Relaxed surfaces of Zr3Ta6C8 (P-31m)

Miller indices refer to the conventional cell with roughly a = 5.5 Å, c = 7.8 Å. A slab's termination, or an adsorbate's site, needn't be the most stable one. Unless it was free, the lattice is the bulk crystal's, which may come from another functional.

A (11-22) slab with C added as an adsorbate (C33Ta24Zr12), relaxed in RPBE with the first 34 atoms held:
69
Lattice="9.6684 0 0 0 9.7021 0 0 0 22.0379" pbc="T T F"
C 4.834 8.255 6.195
C 1.635 1.602 6.27
C 8.034 1.602 6.27
C 4.834 4.649 6.321
C 1.602 4.72 6.329
C 8.066 4.72 6.329
C 1.62 8.176 6.269
C 8.048 8.176 6.269
Zr 0 6.405 6.422
Zr 3.219 6.433 6.364
Zr 6.449 6.433 6.364
Ta 0 0.073 6.504
Ta 3.073 3.255 6.538
Ta 6.595 3.255 6.538
Ta 3.108 9.63 6.464
Ta 6.561 9.63 6.464
Ta 0 3.162 6.574
C 3.211 0.053 8.549
C 6.457 0.053 8.549
C 0 0.042 8.591
C 3.225 3.208 8.628
C 6.444 3.208 8.628
Ta 4.834 4.772 8.563
C 3.221 6.362 8.623
C 6.448 6.362 8.623
Zr 4.834 8.017 8.646
Ta 1.63 1.622 8.668
Ta 8.038 1.622 8.668
Ta 4.834 1.656 8.729
Ta 1.664 4.833 8.698
Ta 8.004 4.833 8.698
C 0 6.371 8.659
Zr 1.607 8.047 8.667
Zr 8.061 8.047 8.667
Ta 0 6.37 10.849
Zr 0 0.027 10.881
C 1.615 1.66 10.932
C 4.834 1.663 10.899
C 8.053 1.66 10.932
Ta 0 3.23 10.946
Ta 3.173 3.197 10.856
Ta 6.495 3.197 10.856
C 1.605 4.82 10.92
C 8.063 4.82 10.92
Ta 3.226 6.395 10.869
Ta 6.442 6.395 10.869
Zr 3.227 9.685 10.888
Zr 6.441 9.685 10.887
C 1.616 7.971 10.989
C 4.834 7.991 10.964
C 8.053 7.97 10.989
Ta 1.656 4.846 13.001
Ta 8.013 4.846 13.001
Ta 4.834 4.857 12.955
Ta 4.834 7.993 13.045
Zr 4.834 1.625 13.146
C 0 3.293 13.143
Ta 1.62 8.005 13.061
Ta 8.048 8.005 13.061
Zr 1.626 1.581 13.179
Zr 8.042 1.581 13.179
C 3.227 3.304 13.216
C 6.441 3.305 13.216
C -0.001 6.415 13.186
C 3.23 6.42 13.208
C 6.438 6.421 13.208
C 0 9.552 13.28
C 3.221 9.558 13.27
C 6.447 9.558 13.27
